Relaxed structures from a DFT study of Cu at the Σ7 (321)[-111] symmetric tilt grain boundary in fcc Al

They can include metastable forms and reference structures, such as a clean host or a free molecule. Learned potentials proposed many of the starting structures, and made any amorphous part.

A periodic cell (207 Al and 1 Cu atoms), relaxed in r2SCAN with the first 28 atoms held:
208
Lattice="9.2253 -4.3147 0 9.2253 8.6294 0 0 0 28.6391" pbc="T T T"
Al 3.16 0 0.498
Al 10.078 0 0.498
Al 7.772 4.315 0.498
Al 14.691 4.314 0.498
Al 10.19 -2.713 0.655
Al 7.884 1.602 0.655
Al 14.803 1.602 0.655
Al 12.497 5.917 0.655
Al 7.652 -1.274 1.023
Al 5.346 3.041 1.023
Al 12.265 3.041 1.023
Al 9.959 7.356 1.023
Al 5.524 0.343 1.956
Al 12.442 0.342 1.956
Al 10.136 4.657 1.956
Al 17.055 4.657 1.956
Al 3.689 -1.026 26.801
Al 10.607 -1.027 26.801
Al 8.301 3.288 26.801
Al 15.22 3.288 26.801
Al 6.038 -2.318 27.451
Al 3.732 1.997 27.451
Al 10.65 1.996 27.451
Al 8.344 6.311 27.451
Al 5.859 0.366 27.942
Al 12.777 0.365 27.942
Al 10.471 4.68 27.942
Al 17.39 4.68 27.942
Al 5.515 -2.418 2.431
Al 3.21 1.895 2.432
Al 10.129 1.897 2.433
Al 7.822 6.212 2.432
Al 3.198 -0.974 2.994
Al 10.118 -0.974 2.995
Al 7.812 3.343 2.994
Al 14.731 3.342 2.994
Al 0.925 0.581 3.428
Al 7.844 0.583 3.426
Al 5.538 4.898 3.425
Al 12.456 4.896 3.425
Al 7.832 -2.15 4.011
Al 5.526 2.164 4.01
Al 12.444 2.166 4.01
Al 10.138 6.479 4.012
Al 5.524 -0.612 4.582
Al 12.443 -0.611 4.582
Al 10.137 3.704 4.587
Al 17.056 3.704 4.584
Al 3.217 0.915 5.091
Al 10.137 0.917 5.094
Al 7.832 5.233 5.091
Al 14.749 5.23 5.091
Al 10.136 -1.868 5.64
Al 7.833 2.446 5.638
Al 14.751 2.447 5.636
Al 12.442 6.761 5.638
Al 0.921 -0.311 6.165
Al 7.842 -0.314 6.164
Al 5.536 4.002 6.155
Al 12.453 4.002 6.163
Al 7.829 -3.088 6.707
Al 5.526 1.224 6.7
Al 12.442 1.227 6.702
Al 10.137 5.543 6.708
Al 5.534 -1.55 7.238
Al 3.226 2.763 7.232
Al 10.146 2.76 7.249
Al 7.84 7.083 7.239
Al 3.223 -0.014 7.777
Al 10.143 -0.015 7.79
Al 7.84 4.303 7.774
Al 14.756 4.304 7.782
Al 10.14 -2.79 8.319
Al 7.844 1.517 8.314
Al 14.759 1.524 8.304
Al 12.449 5.839 8.315
Al 5.549 3.063 8.836
Al 7.855 -1.253 8.865
Al 12.46 3.064 8.851
Al 10.154 7.389 8.861
Al 5.534 0.281 9.391
Al 12.453 0.285 9.379
Al 10.142 4.598 9.397
Al 17.06 4.606 9.403
Al 5.54 -2.451 9.902
Al 10.149 1.845 9.937
Al 3.23 1.856 9.881
Al 7.844 6.177 9.894
Al 3.241 -0.95 10.473
Al 10.177 -0.949 10.508
Al 7.864 3.363 10.456
Al 14.776 3.365 10.473
Al 5.536 4.893 10.948
Al 0.899 0.602 10.994
Al 7.847 0.569 10.976
Al 12.429 4.888 10.97
Al 5.55 2.128 11.49
Al 12.458 2.127 11.513
Al 10.143 6.456 11.522
Al 7.868 -2.177 11.558
Al 12.486 -0.58 12.171
Al 10.132 3.715 12.24
Al 5.501 -0.57 12.252
Al 17.033 3.734 12.25
Al 3.221 1.014 12.473
Al 7.842 5.3 12.485
Al 14.748 5.319 12.481
Al 10.211 0.942 12.608
Al 7.815 2.302 13.114
Al 14.708 2.265 13.16
Al 12.392 6.604 13.164
Al 10.186 -1.915 13.294
Al 1.029 -0.353 13.623
Al 7.958 -0.375 13.62
Al 5.643 3.881 13.624
Al 12.558 3.898 13.632
Al 3.731 0.01 14.818
Al 8.313 4.283 14.837
Al 15.226 4.295 14.822
Cu 10.609 0.021 14.909
Al 10.476 2.617 14.944
Al 3.502 2.751 14.911
Al 5.925 -1.607 14.969
Al 8.217 7.008 14.964
Al 12.964 1.223 15.312
Al 6.147 1.286 15.309
Al 10.741 5.548 15.34
Al 8.405 -3.076 15.363
Al 8.301 -0.318 16.241
Al 1.35 -0.348 16.267
Al 12.87 3.944 16.273
Al 5.925 3.963 16.272
Al 10.572 -1.87 16.66
Al 15.173 2.384 16.722
Al 12.885 6.717 16.724
Al 8.256 2.418 16.774
Al 10.61 0.951 17.247
Al 3.662 0.992 17.284
Al 8.283 5.28 17.306
Al 15.202 5.276 17.303
Al 5.951 -0.585 17.715
Al 10.556 3.707 17.727
Al 17.477 3.713 17.729
Al 12.87 -0.6 17.753
Al 8.282 -2.169 18.282
Al 5.962 2.14 18.325
Al 12.88 2.127 18.313
Al 10.586 6.449 18.314
Al 1.355 0.606 18.871
Al 8.279 0.595 18.877
Al 5.968 4.914 18.894
Al 12.885 4.907 18.884
Al 3.669 -0.93 19.382
Al 10.586 -0.932 19.368
Al 8.277 3.385 19.409
Al 15.195 3.381 19.391
Al 5.977 -2.455 19.934
Al 10.585 1.85 19.93
Al 3.665 1.85 19.945
Al 8.283 6.171 19.943
Al 5.968 0.293 20.462
Al 12.885 0.294 20.471
Al 10.581 4.609 20.462
Al 17.497 4.614 20.456
Al 8.289 -1.245 20.998
Al 5.98 3.069 21.014
Al 12.898 3.072 21.007
Al 10.595 7.389 21
Al 10.585 -2.783 21.535
Al 8.282 1.526 21.541
Al 15.2 1.532 21.543
Al 12.897 5.848 21.536
Al 3.673 -0.012 22.079
Al 10.591 -0.013 22.077
Al 8.287 4.305 22.087
Al 15.205 4.307 22.078
Al 5.983 -1.546 22.615
Al 3.674 2.766 22.618
Al 10.595 2.766 22.612
Al 8.29 7.085 22.614
Al 8.275 -3.088 23.152
Al 5.97 1.223 23.155
Al 12.888 1.225 23.155
Al 10.585 5.541 23.151
Al 1.379 -0.312 23.698
Al 8.297 -0.315 23.7
Al 5.992 4.002 23.704
Al 12.911 4.003 23.699
Al 10.596 -1.888 24.202
Al 8.291 2.425 24.202
Al 15.21 2.428 24.203
Al 12.905 6.741 24.201
Al 3.661 0.92 24.776
Al 10.581 0.921 24.775
Al 8.275 5.236 24.777
Al 15.193 5.236 24.777
Al 6.009 -0.603 25.271
Al 12.928 -0.602 25.272
Al 10.622 3.713 25.271
Al 17.541 3.713 25.272
Al 8.297 -2.169 25.825
Al 5.991 2.147 25.823
Al 12.91 2.148 25.825
Al 10.605 6.461 25.824
Al 1.394 0.542 26.567
Al 8.312 0.542 26.568
Al 6.006 4.857 26.568
Al 12.925 4.857 26.57

A periodic cell (208 Al and 1 Cu atoms), relaxed in r2SCAN with the first 28 atoms held:
209
Lattice="9.2253 -4.3147 0 9.2253 8.6294 0 0 0 28.6391" pbc="T T T"
Al 3.16 0 0.498
Al 10.078 0 0.498
Al 7.772 4.315 0.498
Al 14.691 4.314 0.498
Al 10.19 -2.713 0.655
Al 7.884 1.602 0.655
Al 14.803 1.602 0.655
Al 12.497 5.917 0.655
Al 7.652 -1.274 1.023
Al 5.346 3.041 1.023
Al 12.265 3.041 1.023
Al 9.959 7.356 1.023
Al 5.524 0.343 1.956
Al 12.442 0.342 1.956
Al 10.136 4.657 1.956
Al 17.055 4.657 1.956
Al 3.689 -1.026 26.801
Al 10.607 -1.027 26.801
Al 8.301 3.288 26.801
Al 15.22 3.288 26.801
Al 6.038 -2.318 27.451
Al 3.732 1.997 27.451
Al 10.65 1.996 27.451
Al 8.344 6.311 27.451
Al 5.859 0.366 27.942
Al 12.777 0.365 27.942
Al 10.471 4.68 27.942
Al 17.39 4.68 27.942
Al 5.509 -2.412 2.418
Al 3.202 1.901 2.416
Al 10.119 1.902 2.419
Al 7.815 6.216 2.418
Al 3.188 -0.968 2.983
Al 10.106 -0.968 2.982
Al 7.798 3.346 2.982
Al 14.721 3.347 2.982
Al 0.917 0.591 3.417
Al 7.833 0.59 3.413
Al 5.528 4.906 3.414
Al 12.449 4.907 3.41
Al 7.817 -2.14 3.993
Al 5.508 2.174 3.993
Al 12.429 2.176 3.99
Al 10.123 6.491 3.993
Al 5.508 -0.603 4.569
Al 12.424 -0.603 4.562
Al 10.117 3.714 4.566
Al 17.039 3.714 4.567
Al 3.198 0.928 5.069
Al 10.114 0.928 5.07
Al 7.811 5.244 5.07
Al 14.732 5.245 5.069
Al 10.113 -1.855 5.615
Al 7.804 2.46 5.614
Al 14.727 2.462 5.61
Al 12.422 6.776 5.615
Al 0.898 -0.297 6.14
Al 7.816 -0.297 6.138
Al 5.508 4.015 6.135
Al 12.427 4.024 6.122
Al 7.804 -3.071 6.678
Al 5.495 1.24 6.679
Al 12.412 1.241 6.664
Al 10.108 5.559 6.678
Al 5.505 -1.529 7.219
Al 3.193 2.779 7.207
Al 10.106 2.783 7.206
Al 7.81 7.1 7.215
Al 3.192 0.006 7.748
Al 7.803 4.322 7.749
Al 14.729 4.333 7.741
Al 10.109 0.006 7.755
Al 10.106 -2.773 8.283
Al 7.795 1.54 8.282
Al 14.72 1.546 8.264
Al 12.417 5.865 8.279
Al 7.809 -1.231 8.824
Al 5.505 3.077 8.812
Al 12.42 3.108 8.76
Al 10.12 7.401 8.823
Al 12.408 0.303 9.338
Al 5.491 0.306 9.376
Al 10.095 4.629 9.361
Al 17.028 4.628 9.37
Al 5.493 -2.434 9.881
Al 3.187 1.859 9.855
Al 10.09 1.884 9.857
Al 7.801 6.202 9.869
Al 3.21 -0.924 10.438
Al 10.114 -0.921 10.437
Al 7.81 3.395 10.437
Al 14.741 3.404 10.414
Al 0.869 0.598 10.936
Al 7.766 0.601 10.936
Al 5.486 4.915 10.89
Al 12.384 4.926 10.926
Al 12.399 2.217 11.331
Al 7.801 -2.148 11.499
Al 5.484 2.178 11.502
Al 10.093 6.484 11.49
Al 12.387 -0.621 12.088
Al 5.491 -0.543 12.247
Al 10.059 3.782 12.205
Al 17.03 3.767 12.231
Al 3.197 0.997 12.482
Al 10.096 1.027 12.451
Al 7.769 5.332 12.484
Al 14.728 5.328 12.473
Al 14.672 2.375 13.024
Al 10.067 -2.015 13.103
Al 7.728 2.328 13.117
Al 12.374 6.647 13.089
Al 1.023 -0.374 13.628
Al 7.967 -0.359 13.626
Cu 12.348 1.378 13.605
Al 5.532 4.015 13.623
Al 12.533 3.985 13.606
Al 10.624 -0.055 14.838
Al 3.758 -0.046 14.822
Al 8.393 4.282 14.805
Al 15.268 4.271 14.815
Al 5.956 -1.645 14.977
Al 3.624 2.65 15.003
Al 8.252 6.993 14.987
Al 10.601 2.702 15.052
Al 10.805 5.57 15.345
Al 8.476 -3.073 15.37
Al 6.18 1.226 15.363
Al 13.06 1.153 15.859
Al 1.392 -0.368 16.284
Al 8.299 -0.381 16.296
Al 6.034 3.918 16.281
Al 12.94 3.966 16.305
Al 8.331 2.378 16.75
Al 10.631 -1.934 16.777
Al 15.279 2.401 16.789
Al 12.935 6.704 16.763
Al 3.724 0.926 17.325
Al 8.35 5.246 17.314
Al 15.267 5.26 17.316
Al 10.63 0.921 17.355
Al 12.929 -0.68 17.849
Al 5.994 -0.621 17.761
Al 10.617 3.695 17.778
Al 17.544 3.7 17.768
Al 8.32 -2.2 18.349
Al 6.022 2.109 18.343
Al 10.629 6.431 18.338
Al 12.934 2.141 18.422
Al 1.399 0.574 18.917
Al 8.312 0.574 18.915
Al 6.02 4.889 18.917
Al 12.933 4.896 18.916
Al 3.705 -0.956 19.423
Al 10.622 -0.958 19.433
Al 8.319 3.361 19.42
Al 15.245 3.369 19.43
Al 6.012 -2.481 19.962
Al 3.709 1.813 19.991
Al 10.623 1.834 19.976
Al 8.322 6.149 19.963
Al 6.004 0.274 20.493
Al 12.923 0.275 20.512
Al 10.615 4.595 20.494
Al 17.537 4.594 20.494
Al 8.318 -1.262 21.037
Al 6.014 3.053 21.034
Al 10.626 7.369 21.031
Al 12.934 3.065 21.058
Al 10.617 -2.804 21.57
Al 8.31 1.512 21.566
Al 15.234 1.514 21.567
Al 12.926 5.831 21.569
Al 3.702 -0.028 22.113
Al 10.619 -0.027 22.108
Al 8.315 4.289 22.102
Al 15.236 4.293 22.107
Al 6.009 -1.559 22.637
Al 3.702 2.753 22.646
Al 10.617 2.756 22.641
Al 8.315 7.071 22.636
Al 8.3 -3.1 23.176
Al 5.994 1.215 23.176
Al 12.912 1.215 23.182
Al 10.606 5.531 23.176
Al 1.399 -0.322 23.721
Al 8.318 -0.322 23.724
Al 6.012 3.992 23.721
Al 12.931 3.995 23.729
Al 10.614 -1.899 24.221
Al 8.307 2.416 24.218
Al 15.228 2.416 24.219
Al 12.921 6.73 24.221
Al 3.678 0.914 24.791
Al 10.595 0.915 24.791
Al 8.29 5.229 24.789
Al 15.21 5.229 24.79
Al 6.021 -0.608 25.283
Al 12.942 -0.607 25.288
Al 10.634 3.708 25.284
Al 17.555 3.707 25.284
Al 8.306 -2.172 25.836
Al 6 2.142 25.836
Al 12.92 2.143 25.838
Al 10.613 6.457 25.837
Al 1.399 0.539 26.579
Al 8.317 0.539 26.582
Al 6.012 4.855 26.579
Al 12.931 4.854 26.582

A periodic cell (208 Al and 1 Cu atoms), relaxed in r2SCAN with the first 28 atoms held:
209
Lattice="9.2253 -4.3147 0 9.2253 8.6294 0 0 0 28.6391" pbc="T T T"
Al 3.16 0 0.498
Al 10.078 0 0.498
Al 7.772 4.315 0.498
Al 14.691 4.314 0.498
Al 10.19 -2.713 0.655
Al 7.884 1.602 0.655
Al 14.803 1.602 0.655
Al 12.497 5.917 0.655
Al 7.652 -1.274 1.023
Al 5.346 3.041 1.023
Al 12.265 3.041 1.023
Al 9.959 7.356 1.023
Al 5.524 0.343 1.956
Al 12.442 0.342 1.956
Al 10.136 4.657 1.956
Al 17.055 4.657 1.956
Al 3.689 -1.026 26.801
Al 10.607 -1.027 26.801
Al 8.301 3.288 26.801
Al 15.22 3.288 26.801
Al 6.038 -2.318 27.451
Al 3.732 1.997 27.451
Al 10.65 1.996 27.451
Al 8.344 6.311 27.451
Al 5.859 0.366 27.942
Al 12.777 0.365 27.942
Al 10.471 4.68 27.942
Al 17.39 4.68 27.942
Al 5.504 -2.415 2.418
Al 3.197 1.9 2.419
Al 10.118 1.901 2.418
Al 7.811 6.217 2.415
Al 3.181 -0.972 2.982
Al 10.1 -0.971 2.982
Al 7.795 3.343 2.979
Al 14.713 3.344 2.983
Al 0.91 0.587 3.416
Al 7.83 0.587 3.412
Al 5.524 4.904 3.415
Al 12.441 4.902 3.417
Al 7.807 -2.144 3.991
Al 5.501 2.172 3.991
Al 12.422 2.171 3.997
Al 10.115 6.485 3.995
Al 5.494 -0.606 4.564
Al 12.414 -0.605 4.566
Al 10.111 3.709 4.566
Al 17.028 3.707 4.566
Al 3.185 0.924 5.069
Al 10.106 0.925 5.071
Al 7.801 5.241 5.062
Al 14.718 5.237 5.071
Al 10.099 -1.859 5.614
Al 7.795 2.455 5.608
Al 14.714 2.455 5.617
Al 12.409 6.768 5.615
Al 0.883 -0.305 6.138
Al 7.8 -0.305 6.13
Al 5.494 4.014 6.132
Al 12.416 4.009 6.143
Al 7.785 -3.083 6.673
Al 5.477 1.237 6.673
Al 12.4 1.235 6.686
Al 10.099 5.552 6.678
Al 5.482 -1.541 7.209
Al 3.172 2.778 7.21
Al 10.1 2.776 7.215
Al 7.793 7.088 7.213
Al 3.167 -0.003 7.747
Al 7.788 4.327 7.724
Al 10.092 0 7.752
Al 14.707 4.312 7.754
Al 10.082 -2.784 8.278
Al 7.778 1.534 8.261
Al 14.7 1.537 8.286
Al 12.399 5.846 8.285
Al 7.79 -1.246 8.799
Al 5.467 3.084 8.801
Al 12.406 3.073 8.834
Al 10.098 7.384 8.826
Al 5.452 0.299 9.347
Al 12.377 0.302 9.384
Al 10.092 4.616 9.367
Al 17.001 4.602 9.355
Al 5.473 -2.442 9.866
Al 3.135 1.869 9.856
Al 10.077 1.876 9.872
Al 7.782 6.19 9.882
Al 7.789 3.413 10.342
Al 3.175 -0.934 10.438
Al 10.097 -0.929 10.44
Al 14.719 3.381 10.448
Al 0.838 0.589 10.939
Al 7.73 0.57 10.873
Al 5.441 4.914 10.933
Al 12.39 4.907 10.938
Al 7.785 -2.187 11.435
Al 5.384 2.171 11.434
Al 12.368 2.156 11.518
Al 10.088 6.47 11.495
Al 5.427 -0.549 12.195
Al 17.001 3.744 12.246
Al 10.109 3.769 12.209
Al 12.335 -0.54 12.276
Al 3.147 1.022 12.477
Al 10.018 1.007 12.473
Al 7.797 5.295 12.486
Al 14.728 5.341 12.474
Al 7.612 2.423 12.827
Al 10.023 -2.007 13.116
Al 14.672 2.317 13.096
Al 12.36 6.633 13.106
Al 7.825 -0.474 13.544
Al 1 -0.382 13.629
Al 5.579 3.975 13.612
Al 12.58 3.967 13.62
Cu 8.707 1.491 14.72
Al 3.745 -0.019 14.81
Al 10.765 -0.014 14.812
Al 8.398 4.14 14.786
Al 15.312 4.281 14.804
Al 5.912 -1.64 15.008
Al 3.691 2.667 15.026
Al 8.243 6.93 14.965
Al 10.768 2.757 15.168
Al 8.483 -3.066 15.358
Al 13.137 1.264 15.393
Al 10.778 5.572 15.37
Al 6.174 1.258 15.464
Al 8.325 -0.415 16.288
Al 1.392 -0.349 16.281
Al 6.029 3.971 16.284
Al 12.993 3.995 16.305
Al 10.641 -1.903 16.754
Al 15.277 2.404 16.769
Al 12.937 6.728 16.77
Al 8.341 2.448 16.936
Al 3.724 0.944 17.328
Al 8.375 5.247 17.286
Al 15.289 5.278 17.312
Al 10.674 0.926 17.366
Al 6.018 -0.601 17.762
Al 12.946 -0.611 17.776
Al 10.662 3.708 17.815
Al 17.55 3.702 17.76
Al 10.639 6.439 18.334
Al 8.345 -2.2 18.363
Al 6.019 2.13 18.353
Al 12.97 2.128 18.351
Al 1.415 0.588 18.91
Al 8.342 0.571 18.93
Al 6.041 4.903 18.914
Al 12.961 4.911 18.919
Al 10.65 -0.952 19.438
Al 3.72 -0.943 19.425
Al 15.262 3.377 19.419
Al 8.339 3.394 19.486
Al 6.031 -2.467 19.966
Al 3.72 1.842 19.971
Al 10.651 1.843 19.987
Al 8.34 6.164 19.954
Al 6.02 0.288 20.485
Al 12.946 0.286 20.497
Al 10.641 4.612 20.506
Al 17.552 4.601 20.494
Al 8.334 -1.255 21.043
Al 6.026 3.064 21.044
Al 12.954 3.066 21.038
Al 10.643 7.38 21.029
Al 10.632 -2.796 21.568
Al 8.326 1.517 21.574
Al 15.251 1.524 21.566
Al 12.943 5.84 21.57
Al 3.715 -0.016 22.107
Al 10.636 -0.02 22.111
Al 8.329 4.304 22.122
Al 15.248 4.3 22.102
Al 6.019 -1.551 22.639
Al 3.712 2.762 22.643
Al 10.634 2.763 22.644
Al 8.327 7.077 22.635
Al 8.31 -3.093 23.176
Al 6.003 1.22 23.175
Al 12.925 1.222 23.177
Al 10.619 5.539 23.177
Al 1.408 -0.317 23.721
Al 8.326 -0.318 23.728
Al 6.019 3.999 23.724
Al 12.942 3.999 23.724
Al 10.621 -1.894 24.219
Al 8.316 2.421 24.22
Al 15.236 2.423 24.218
Al 12.93 6.736 24.219
Al 3.683 0.917 24.792
Al 10.603 0.919 24.791
Al 8.297 5.236 24.796
Al 15.217 5.234 24.789
Al 6.026 -0.605 25.285
Al 12.946 -0.605 25.285
Al 10.64 3.713 25.286
Al 17.56 3.712 25.284
Al 8.31 -2.17 25.838
Al 6.003 2.145 25.835
Al 12.923 2.145 25.838
Al 10.617 6.461 25.837
Al 1.4 0.541 26.581
Al 8.32 0.541 26.582
Al 6.013 4.856 26.579
Al 12.933 4.856 26.579

A periodic cell (207 Al and 1 Cu atoms), relaxed in r2SCAN with the first 28 atoms held:
208
Lattice="9.2253 -4.3147 0 9.2253 8.6294 0 0 0 28.6391" pbc="T T T"
Al 3.16 0 0.498
Al 10.078 0 0.498
Al 7.772 4.315 0.498
Al 14.691 4.314 0.498
Al 10.19 -2.713 0.655
Al 7.884 1.602 0.655
Al 14.803 1.602 0.655
Al 12.497 5.917 0.655
Al 7.652 -1.274 1.023
Al 5.346 3.041 1.023
Al 12.265 3.041 1.023
Al 9.959 7.356 1.023
Al 5.524 0.343 1.956
Al 12.442 0.342 1.956
Al 10.136 4.657 1.956
Al 17.055 4.657 1.956
Al 3.689 -1.026 26.801
Al 10.607 -1.027 26.801
Al 8.301 3.288 26.801
Al 15.22 3.288 26.801
Al 6.038 -2.318 27.451
Al 3.732 1.997 27.451
Al 10.65 1.996 27.451
Al 8.344 6.311 27.451
Al 5.859 0.366 27.942
Al 12.777 0.365 27.942
Al 10.471 4.68 27.942
Al 17.39 4.68 27.942
Al 5.511 -2.421 2.43
Al 3.205 1.894 2.432
Al 10.125 1.895 2.432
Al 7.818 6.21 2.431
Al 3.192 -0.977 2.993
Al 10.112 -0.978 2.992
Al 7.806 3.339 2.994
Al 14.725 3.337 2.992
Al 0.919 0.579 3.429
Al 7.838 0.579 3.425
Al 5.532 4.894 3.427
Al 12.451 4.892 3.429
Al 7.823 -2.154 4.011
Al 5.516 2.161 4.01
Al 12.436 2.16 4.013
Al 10.129 6.475 4.014
Al 5.515 -0.615 4.581
Al 12.432 -0.617 4.583
Al 10.127 3.697 4.586
Al 17.046 3.699 4.584
Al 3.205 0.911 5.092
Al 10.125 0.908 5.093
Al 7.818 5.225 5.09
Al 14.739 5.223 5.092
Al 10.122 -1.873 5.64
Al 7.818 2.438 5.637
Al 14.736 2.438 5.638
Al 12.432 6.757 5.637
Al 0.908 -0.317 6.163
Al 7.83 -0.32 6.165
Al 5.52 3.994 6.16
Al 12.44 3.994 6.165
Al 7.814 -3.096 6.705
Al 5.51 1.218 6.704
Al 12.428 1.218 6.705
Al 10.123 5.534 6.703
Al 5.518 -1.557 7.232
Al 3.208 2.756 7.237
Al 10.128 2.753 7.24
Al 7.822 7.072 7.236
Al 3.209 -0.019 7.78
Al 10.128 -0.02 7.798
Al 7.817 4.296 7.77
Al 14.737 4.291 7.779
Al 10.125 -2.799 8.318
Al 7.823 1.515 8.314
Al 14.735 1.512 8.312
Al 12.431 5.821 8.309
Al 5.517 3.055 8.848
Al 10.138 7.364 8.846
Al 7.839 -1.258 8.856
Al 12.435 3.041 8.868
Al 5.51 0.273 9.39
Al 12.425 0.276 9.392
Al 10.118 4.575 9.393
Al 17.039 4.584 9.393
Al 5.518 -2.467 9.885
Al 10.121 1.837 9.936
Al 3.201 1.863 9.903
Al 7.817 6.162 9.891
Al 7.824 3.367 10.448
Al 3.228 -0.96 10.461
Al 10.145 -0.94 10.523
Al 14.747 3.339 10.477
Al 0.885 0.559 10.967
Al 7.825 0.574 10.96
Al 5.462 4.873 10.977
Al 12.417 4.868 10.96
Al 7.831 -2.198 11.51
Al 5.533 2.122 11.514
Al 10.139 6.417 11.506
Al 12.374 2.1 11.572
Al 10.133 3.672 12.248
Al 5.523 -0.574 12.252
Al 12.341 -0.551 12.302
Al 17.037 3.721 12.259
Cu 10.08 0.996 12.371
Al 3.215 0.998 12.477
Al 7.832 5.282 12.467
Al 14.756 5.305 12.468
Al 7.877 2.278 13.113
Al 14.698 2.267 13.146
Al 12.424 6.615 13.12
Al 10.078 -2.111 13.201
Al 1.044 -0.464 13.629
Al 8.027 -0.391 13.571
Al 5.667 3.877 13.616
Al 12.588 3.94 13.631
Al 10.633 0.075 14.653
Al 3.76 -0.01 14.814
Al 8.338 4.295 14.818
Al 15.252 4.299 14.816
Al 5.966 -1.601 14.964
Al 3.593 2.716 14.956
Al 10.558 2.753 14.987
Al 8.218 7.003 14.979
Al 6.182 1.288 15.272
Al 13.064 1.271 15.347
Al 10.768 5.606 15.346
Al 8.439 -3.077 15.388
Al 8.299 -0.331 16.23
Al 1.381 -0.328 16.275
Al 5.978 3.973 16.267
Al 12.904 3.985 16.282
Al 10.602 -1.862 16.673
Al 8.298 2.411 16.74
Al 15.211 2.409 16.745
Al 12.922 6.731 16.741
Al 10.627 0.964 17.238
Al 3.695 0.983 17.292
Al 8.314 5.285 17.303
Al 15.235 5.285 17.304
Al 5.98 -0.579 17.718
Al 12.891 -0.588 17.729
Al 10.585 3.726 17.741
Al 17.509 3.723 17.741
Al 8.305 -2.161 18.299
Al 5.989 2.145 18.31
Al 12.903 2.143 18.312
Al 10.607 6.462 18.314
Al 1.379 0.62 18.876
Al 8.301 0.603 18.871
Al 5.989 4.919 18.89
Al 12.908 4.921 18.894
Al 3.688 -0.921 19.393
Al 10.605 -0.921 19.374
Al 8.297 3.388 19.397
Al 15.216 3.391 19.398
Al 5.997 -2.448 19.937
Al 3.687 1.862 19.938
Al 10.605 1.856 19.924
Al 8.302 6.176 19.944
Al 5.986 0.302 20.46
Al 12.9 0.301 20.462
Al 10.596 4.617 20.468
Al 17.518 4.621 20.462
Al 8.305 -1.236 21.004
Al 5.996 3.076 21.008
Al 12.914 3.076 21.009
Al 10.611 7.396 21.003
Al 10.604 -2.776 21.537
Al 8.297 1.533 21.537
Al 15.214 1.535 21.543
Al 12.91 5.853 21.543
Al 3.688 -0.003 22.081
Al 10.606 -0.006 22.076
Al 8.299 4.309 22.084
Al 15.218 4.312 22.082
Al 5.995 -1.54 22.616
Al 3.688 2.774 22.616
Al 10.606 2.771 22.612
Al 8.301 7.089 22.616
Al 8.288 -3.083 23.154
Al 5.982 1.231 23.153
Al 12.899 1.229 23.155
Al 10.594 5.546 23.154
Al 1.388 -0.308 23.699
Al 8.308 -0.309 23.701
Al 6 4.007 23.702
Al 12.919 4.008 23.702
Al 10.606 -1.884 24.201
Al 8.3 2.43 24.201
Al 15.218 2.431 24.203
Al 12.912 6.746 24.201
Al 3.669 0.924 24.776
Al 10.588 0.923 24.775
Al 8.281 5.239 24.776
Al 15.2 5.24 24.777
Al 6.015 -0.6 25.272
Al 12.934 -0.6 25.272
Al 10.627 3.715 25.27
Al 17.546 3.715 25.273
Al 8.302 -2.167 25.824
Al 5.995 2.147 25.825
Al 12.913 2.148 25.824
Al 10.607 6.463 25.824
Al 1.396 0.544 26.567
Al 8.315 0.543 26.568
Al 6.009 4.857 26.566
Al 12.926 4.858 26.57
